Relaxed structures from a DFT study of Sb on Si's site at the Lomer edge dislocation in Si (Fd-3m)

They can include metastable forms and reference structures, such as a clean host or a free molecule. Learned potentials proposed many of the starting structures, and made any amorphous part.

The defect in the dipole's cell (SbSi559, charge -1), relaxed in r2SCAN:
560
Lattice="19.118 -19.3038 -1.9265 19.1181 19.3038 1.9234 0 0 15.3992" pbc="T T T"
Si 19.201 -17.247 0
Si 21.219 -15.866 -0.001
Si 17.391 -15.84 0
Si 15.895 -11.679 -0.001
Si 19.631 -11.74 -0.001
Si 23.475 -11.734 -0.002
Si 12.126 -11.553 0
Si 25.456 -10.372 -0.001
Si 10.192 -10.29 0
Si 14.051 -10.291 -0.001
Si 17.786 -10.318 -0.001
Si 21.556 -10.349 -0.002
Si 8.278 -6.469 0.001
Si 12.122 -6.468 0
Si 15.833 -6.305 0
Si 19.535 -6.195 -0.001
Si 23.386 -6.184 0.007
Si 31.299 -6.06 0.011
Si 27.354 -6.041 -0.006
Si 10.199 -5.235 0
Si 6.495 -5.021 0
Si 13.905 -5.018 0
Si 17.588 -4.813 -0.001
Si 21.401 -4.809 0.002
Si 25.282 -4.771 0.021
Si 33.348 -4.742 0.004
Si 29.348 -4.614 0.031
Si 9.011 -1.242 0
Si 11.393 -1.24 0.001
Si 5.417 -0.764 0.001
Si 14.981 -0.76 0
Si 1.545 -0.707 0.001
Si 18.836 -0.7 0.002
Si 22.688 -0.66 0.009
Si 35.909 -0.664 -0.001
Si 31.969 -0.541 0.008
Si 26.59 -0.425 0.156
Si 18.851 -18.591 1.924
Si 17.58 -14.484 1.924
Si 21.399 -14.495 1.924
Si 19.534 -13.107 1.924
Si 23.402 -13.136 1.923
Si 15.826 -12.992 1.924
Si 10.196 -9.008 1.925
Si 14.054 -9.005 1.924
Si 17.787 -8.982 1.924
Si 21.553 -8.962 1.926
Si 25.455 -8.938 1.923
Si 29.314 -8.932 1.924
Si 8.263 -7.744 1.925
Si 12.129 -7.744 1.925
Si 15.899 -7.618 1.924
Si 19.633 -7.562 1.924
Si 23.471 -7.58 1.931
Si 27.381 -7.483 1.925
Si 10.201 -3.989 1.925
Si 6.589 -3.719 1.925
Si 13.816 -3.715 1.925
Si 17.4 -3.456 1.924
Si 21.214 -3.438 1.925
Si 25.148 -3.347 1.925
Si 33.467 -3.341 1.926
Si 29.317 -3.11 1.925
Si 8.512 -2.475 1.925
Si 11.89 -2.474 1.926
Si 4.991 -2.097 1.926
Si 15.413 -2.091 1.925
Si 19.203 -2.04 1.925
Si 23.048 -2.013 1.928
Si 35.573 -2.018 1.924
Si 31.571 -1.895 1.928
Si 7.947 1.897 1.925
Si 12.455 1.898 1.926
Si 3.943 2.023 1.926
Si 16.446 2.027 1.927
Si 20.291 2.055 1.927
Si 24.064 2.12 1.947
Si 34.521 2.104 1.925
Si 27.613 2.502 1.938
Si 30.995 2.48 1.926
Si 10.201 3.112 1.925
Si 6.05 3.343 1.925
Si 14.346 3.351 1.927
Si 18.283 3.447 1.927
Si 22.085 3.483 1.934
Si 25.679 3.728 1.927
Si 32.919 3.724 1.923
Si 29.312 4.004 1.929
Si 8.262 7.483 1.925
Si 12.131 7.484 1.926
Si 16.033 7.571 1.926
Si 19.869 7.571 1.926
Si 23.606 7.628 1.925
Si 27.377 7.75 1.924
Si 10.199 8.925 1.925
Si 14.058 8.933 1.926
Si 17.948 8.963 1.926
Si 21.717 8.989 1.925
Si 25.452 9.012 1.924
Si 23.685 12.997 1.924
Si 16.118 13.135 1.928
Si 19.98 13.111 1.926
Si 18.117 14.499 1.926
Si 21.932 14.49 1.925
Si 27.041 -1.896 1.962
Si 19.2 -17.247 3.849
Si 21.219 -15.866 3.848
Si 17.39 -15.841 3.848
Si 15.895 -11.679 3.85
Si 19.63 -11.741 3.85
Si 23.475 -11.734 3.848
Si 12.129 -11.548 3.85
Si 25.457 -10.371 3.849
Si 14.054 -10.287 3.85
Si 17.786 -10.318 3.85
Si 12.121 -6.468 3.85
Si 15.833 -6.305 3.85
Si 19.536 -6.194 3.849
Si 23.397 -6.168 3.848
Si 27.349 -6.034 3.847
Si 31.274 -6.036 3.848
Si 17.588 -4.813 3.849
Si 21.402 -4.808 3.849
Si 25.291 -4.745 3.848
Si 33.335 -4.739 3.85
Si 29.314 -4.576 3.849
Si 9.011 -1.242 3.85
Si 14.984 -0.76 3.849
Si 18.843 -0.701 3.85
Si 35.904 -0.664 3.849
Si 20.655 0.713 3.85
Si 34.095 0.769 3.848
Si 28.112 1.246 3.848
Si 30.495 1.245 3.849
Si 6.176 4.741 3.85
Si 33.014 5.026 3.848
Si 27.384 6.474 3.85
Si 21.722 10.324 3.85
Si 25.457 10.297 3.849
Si 23.613 11.684 3.849
Si 22.122 15.846 3.85
Si 20.312 17.253 3.849
Si 21.555 -10.35 3.85
Si 10.193 -10.289 3.85
Si 8.278 -6.469 3.85
Si 10.199 -5.235 3.85
Si 6.494 -5.021 3.85
Si 13.905 -5.018 3.85
Si 11.393 -1.24 3.851
Si 5.416 -0.764 3.851
Si 1.543 -0.707 3.851
Si 22.705 -0.662 3.851
Si 26.641 -0.533 3.867
Si 31.959 -0.541 3.85
Si 7.552 0.546 3.85
Si 12.852 0.548 3.85
Si 3.608 0.669 3.85
Si 16.79 0.675 3.851
Si 24.511 0.769 3.855
Si 10.198 4.573 3.851
Si 14.215 4.745 3.852
Si 18.099 4.814 3.852
Si 21.904 4.833 3.857
Si 25.596 5.029 3.852
Si 29.311 5.248 3.853
Si 8.239 6.036 3.85
Si 12.159 6.038 3.851
Si 16.106 6.171 3.852
Si 19.959 6.208 3.854
Si 23.668 6.316 3.851
Si 31.234 6.479 3.85
Si 14.063 10.359 3.856
Si 17.952 10.351 3.851
Si 16.036 11.735 3.853
Si 19.877 11.744 3.85
Si 12.142 11.804 3.861
Si 18.295 15.87 3.85
Si 18.851 -18.591 5.774
Si 17.579 -14.485 5.773
Si 21.399 -14.495 5.773
Si 19.532 -13.109 5.773
Si 23.402 -13.136 5.773
Si 15.825 -12.992 5.774
Si 10.196 -9.008 5.775
Si 14.055 -9.005 5.775
Si 17.787 -8.982 5.774
Si 21.557 -8.957 5.773
Si 25.454 -8.935 5.773
Si 29.313 -8.928 5.773
Si 8.263 -7.744 5.776
Si 12.129 -7.743 5.775
Si 15.899 -7.618 5.775
Si 19.634 -7.561 5.773
Si 23.475 -7.569 5.773
Si 27.38 -7.482 5.772
Si 10.201 -3.989 5.775
Si 6.589 -3.719 5.775
Si 13.816 -3.715 5.775
Si 17.4 -3.456 5.773
Si 21.217 -3.437 5.773
Si 25.155 -3.347 5.771
Si 33.461 -3.339 5.773
Si 29.309 -3.111 5.772
Si 8.511 -2.475 5.775
Si 11.89 -2.474 5.775
Si 4.99 -2.097 5.776
Si 15.414 -2.091 5.774
Si 19.205 -2.041 5.774
Si 23.053 -2.015 5.773
Si 35.569 -2.018 5.772
Si 27.047 -1.894 5.774
Si 31.564 -1.895 5.773
Si 7.947 1.896 5.775
Si 12.455 1.898 5.775
Si 3.943 2.023 5.775
Si 16.448 2.026 5.775
Si 20.295 2.054 5.774
Si 24.08 2.103 5.775
Si 34.519 2.103 5.772
Si 27.613 2.483 5.772
Si 30.996 2.48 5.773
Si 10.202 3.112 5.775
Si 6.05 3.343 5.775
Si 14.346 3.35 5.776
Si 18.286 3.445 5.775
Si 22.096 3.472 5.776
Si 25.685 3.721 5.773
Si 32.919 3.724 5.773
Si 29.306 3.994 5.773
Si 8.262 7.483 5.776
Si 12.13 7.485 5.776
Si 16.033 7.57 5.778
Si 19.866 7.574 5.776
Si 23.606 7.63 5.774
Si 27.377 7.751 5.774
Si 10.198 8.927 5.776
Si 14.059 8.931 5.779
Si 17.946 8.965 5.777
Si 21.716 8.99 5.775
Si 25.453 9.013 5.774
Si 23.683 12.997 5.774
Si 16.109 13.139 5.776
Si 19.976 13.112 5.775
Si 18.111 14.5 5.775
Si 21.929 14.49 5.774
Si 19.201 -17.247 7.698
Si 21.219 -15.866 7.698
Si 17.391 -15.841 7.698
Si 15.894 -11.679 7.699
Si 19.63 -11.741 7.697
Si 23.475 -11.734 7.697
Si 12.126 -11.553 7.7
Si 21.555 -10.35 7.695
Si 25.457 -10.371 7.697
Si 10.192 -10.29 7.7
Si 14.051 -10.291 7.7
Si 17.785 -10.319 7.699
Si 8.277 -6.469 7.7
Si 12.121 -6.467 7.7
Si 15.834 -6.304 7.7
Si 19.536 -6.194 7.698
Si 23.396 -6.168 7.697
Si 27.349 -6.034 7.697
Si 31.274 -6.036 7.698
Si 10.199 -5.235 7.7
Si 6.494 -5.02 7.7
Si 13.905 -5.018 7.7
Si 17.589 -4.813 7.698
Si 21.402 -4.808 7.697
Si 25.291 -4.746 7.695
Si 33.335 -4.739 7.697
Si 29.314 -4.576 7.695
Si 9.011 -1.242 7.699
Si 11.393 -1.24 7.7
Si 5.416 -0.764 7.7
Si 14.983 -0.76 7.699
Si 1.543 -0.707 7.7
Si 18.843 -0.701 7.699
Si 22.705 -0.661 7.695
Si 35.904 -0.663 7.696
Si 26.641 -0.533 7.681
Si 31.959 -0.54 7.695
Si 7.552 0.546 7.7
Si 12.852 0.548 7.7
Si 3.608 0.669 7.7
Si 16.79 0.675 7.699
Si 20.655 0.713 7.698
Si 24.512 0.769 7.695
Si 34.095 0.769 7.697
Si 28.112 1.246 7.695
Si 30.495 1.245 7.697
Si 10.198 4.572 7.7
Si 6.176 4.74 7.699
Si 14.215 4.744 7.7
Si 18.101 4.811 7.699
Si 21.905 4.832 7.694
Si 25.596 5.028 7.695
Si 33.014 5.026 7.698
Si 29.311 5.248 7.693
Si 8.239 6.034 7.699
Si 12.158 6.037 7.7
Si 16.109 6.167 7.7
Si 19.959 6.207 7.698
Si 23.668 6.315 7.697
Si 27.384 6.474 7.698
Si 31.233 6.479 7.696
Si 21.721 10.325 7.699
Si 25.456 10.298 7.699
Si 14.055 10.368 7.7
Si 17.95 10.353 7.701
Si 16.033 11.737 7.7
Si 19.875 11.745 7.7
Si 23.612 11.684 7.699
Si 12.13 11.82 7.7
Si 22.121 15.846 7.699
Si 18.292 15.87 7.7
Si 20.311 17.252 7.699
Si 18.854 -18.59 9.623
Si 17.579 -14.484 9.623
Si 21.398 -14.495 9.623
Si 19.533 -13.107 9.623
Si 23.401 -13.137 9.622
Si 15.825 -12.993 9.624
Si 10.196 -9.009 9.625
Si 14.054 -9.006 9.624
Si 17.787 -8.982 9.624
Si 21.553 -8.962 9.62
Si 25.455 -8.938 9.622
Si 29.315 -8.933 9.621
Si 8.263 -7.745 9.625
Si 12.129 -7.744 9.624
Si 15.898 -7.619 9.624
Si 19.633 -7.562 9.622
Si 23.471 -7.579 9.615
Si 27.382 -7.484 9.62
Si 10.201 -3.989 9.625
Si 6.589 -3.719 9.625
Si 13.816 -3.715 9.624
Si 17.4 -3.456 9.623
Si 21.214 -3.438 9.621
Si 25.147 -3.348 9.617
Si 33.467 -3.341 9.62
Si 29.317 -3.11 9.619
Si 8.512 -2.475 9.624
Si 11.89 -2.474 9.625
Si 4.991 -2.097 9.625
Si 15.413 -2.091 9.624
Si 19.203 -2.04 9.624
Si 23.048 -2.013 9.618
Si 35.573 -2.018 9.621
Si 27.041 -1.897 9.586
Si 31.571 -1.895 9.618
Si 7.947 1.897 9.624
Si 12.455 1.898 9.624
Si 3.943 2.023 9.625
Si 16.446 2.026 9.623
Si 20.292 2.055 9.621
Si 24.065 2.119 9.604
Si 34.521 2.104 9.62
Si 27.613 2.502 9.607
Si 30.995 2.48 9.621
Si 10.202 3.112 9.624
Si 6.05 3.343 9.624
Si 14.346 3.35 9.624
Si 18.284 3.446 9.624
Si 22.085 3.483 9.618
Si 25.679 3.728 9.621
Si 32.919 3.724 9.623
Si 29.312 4.004 9.618
Si 8.262 7.483 9.623
Si 12.131 7.484 9.623
Si 16.035 7.569 9.622
Si 19.869 7.57 9.624
Si 23.606 7.627 9.622
Si 27.377 7.75 9.623
Si 10.198 8.926 9.623
Si 14.06 8.93 9.62
Si 17.948 8.962 9.624
Si 21.717 8.988 9.623
Si 25.452 9.012 9.623
Si 23.683 12.997 9.624
Si 16.109 13.14 9.624
Si 19.976 13.112 9.624
Si 18.111 14.5 9.624
Si 21.929 14.49 9.624
Si 26.591 -0.427 11.393
Si 19.2 -17.247 11.549
Si 21.219 -15.866 11.548
Si 17.39 -15.841 11.548
Si 15.895 -11.679 11.549
Si 19.63 -11.74 11.548
Si 23.475 -11.734 11.547
Si 12.126 -11.552 11.549
Si 25.456 -10.372 11.547
Si 10.192 -10.29 11.55
Si 14.051 -10.29 11.549
Si 17.786 -10.318 11.549
Si 21.556 -10.349 11.547
Si 8.278 -6.47 11.55
Si 12.122 -6.468 11.549
Si 15.833 -6.305 11.549
Si 19.536 -6.195 11.547
Si 23.386 -6.183 11.538
Si 31.3 -6.059 11.535
Si 27.354 -6.042 11.55
Si 10.199 -5.236 11.55
Si 6.495 -5.021 11.55
Si 13.905 -5.018 11.549
Si 17.588 -4.813 11.548
Si 21.401 -4.809 11.545
Si 25.283 -4.771 11.522
Si 33.348 -4.742 11.542
Si 29.348 -4.615 11.513
Si 9.011 -1.242 11.549
Si 11.393 -1.24 11.55
Si 5.417 -0.764 11.55
Si 14.981 -0.76 11.548
Si 1.545 -0.707 11.55
Si 18.836 -0.7 11.547
Si 22.688 -0.661 11.538
Si 35.91 -0.664 11.545
Si 31.969 -0.542 11.538
Si 7.552 0.546 11.549
Si 12.851 0.548 11.549
Si 3.609 0.669 11.55
Si 16.787 0.675 11.548
Si 20.647 0.715 11.547
Si 24.467 0.801 11.53
Si 34.102 0.771 11.546
Si 30.501 1.243 11.547
Si 28.12 1.282 11.535
Si 10.198 4.573 11.549
Si 6.176 4.741 11.549
Si 14.215 4.744 11.55
Si 18.1 4.812 11.549
Si 21.907 4.829 11.548
Si 25.595 5.029 11.546
Si 33.013 5.025 11.548
Si 29.307 5.243 11.548
Si 8.239 6.036 11.549
Si 12.159 6.037 11.549
Si 16.107 6.171 11.549
Si 19.961 6.205 11.55
Si 23.667 6.316 11.548
Si 27.383 6.474 11.548
Si 31.23 6.475 11.548
Si 21.722 10.323 11.548
Si 25.457 10.297 11.548
Si 14.063 10.358 11.544
Si 17.953 10.35 11.549
Si 16.037 11.734 11.547
Si 19.878 11.744 11.548
Si 23.613 11.684 11.548
Si 12.142 11.804 11.539
Si 22.122 15.846 11.549
Si 18.295 15.87 11.549
Si 20.312 17.253 11.548
Si 18.854 -18.59 13.474
Si 17.579 -14.485 13.473
Si 21.398 -14.495 13.473
Si 19.533 -13.108 13.473
Si 23.401 -13.136 13.472
Si 15.825 -12.992 13.474
Si 10.196 -9.008 13.475
Si 14.054 -9.005 13.474
Si 17.788 -8.981 13.474
Si 21.557 -8.958 13.472
Si 25.453 -8.939 13.472
Si 29.317 -8.934 13.472
Si 8.263 -7.745 13.475
Si 12.129 -7.744 13.474
Si 15.899 -7.618 13.474
Si 19.635 -7.561 13.473
Si 23.476 -7.572 13.472
Si 27.382 -7.49 13.472
Si 10.201 -3.989 13.475
Si 6.591 -3.72 13.475
Si 13.813 -3.715 13.474
Si 17.393 -3.457 13.473
Si 24.996 -3.451 13.471
Si 21.195 -3.444 13.473
Si 33.512 -3.355 13.473
Si 29.54 -3.252 13.471
Si 8.512 -2.475 13.474
Si 11.889 -2.474 13.475
Si 4.995 -2.097 13.475
Si 15.409 -2.091 13.474
Si 19.191 -2.036 13.474
Si 23.008 -2.001 13.473
Si 35.596 -2.018 13.472
Sb 27.085 -1.898 13.475
Si 31.647 -1.895 13.473
Si 7.946 1.897 13.474
Si 12.455 1.898 13.474
Si 3.943 2.023 13.475
Si 16.447 2.025 13.474
Si 20.293 2.053 13.474
Si 24.073 2.114 13.475
Si 34.519 2.104 13.472
Si 27.604 2.488 13.472
Si 30.993 2.479 13.473
Si 10.202 3.113 13.474
Si 6.05 3.343 13.474
Si 14.346 3.35 13.475
Si 18.284 3.446 13.475
Si 22.089 3.478 13.475
Si 25.679 3.729 13.473
Si 32.917 3.723 13.473
Si 29.303 3.994 13.473
Si 8.262 7.483 13.474
Si 12.132 7.484 13.474
Si 16.034 7.571 13.475
Si 19.869 7.57 13.475
Si 23.606 7.628 13.474
Si 27.377 7.749 13.473
Si 10.199 8.925 13.473
Si 14.059 8.933 13.473
Si 17.948 8.963 13.475
Si 21.716 8.989 13.474
Si 25.452 9.012 13.474
Si 23.685 12.996 13.473
Si 16.118 13.135 13.472
Si 19.98 13.11 13.473
Si 18.117 14.499 13.473
Si 21.932 14.49 13.474
Si 7.552 0.547 15.4
Si 12.851 0.549 15.4
Si 3.609 0.669 15.4
Si 16.787 0.675 15.401
Si 20.647 0.716 15.401
Si 24.466 0.802 15.421
Si 34.102 0.771 15.399
Si 30.501 1.243 15.399
Si 28.119 1.282 15.408
Si 10.198 4.573 15.4
Si 6.176 4.741 15.399
Si 14.216 4.744 15.4
Si 18.101 4.812 15.4
Si 21.907 4.83 15.402
Si 25.595 5.029 15.4
Si 33.013 5.025 15.398
Si 29.307 5.242 15.398
Si 8.239 6.036 15.399
Si 12.159 6.037 15.4
Si 16.107 6.171 15.4
Si 19.961 6.205 15.401
Si 23.667 6.316 15.399
Si 27.383 6.474 15.399
Si 31.23 6.475 15.397
Si 21.722 10.324 15.399
Si 25.457 10.297 15.399
Si 14.059 10.363 15.399
Si 17.952 10.351 15.4
Si 16.036 11.736 15.4
Si 19.877 11.744 15.399
Si 23.613 11.684 15.398
Si 12.137 11.813 15.399
Si 22.128 15.845 15.399
Si 18.311 15.866 15.399
Si 20.321 17.253 15.399
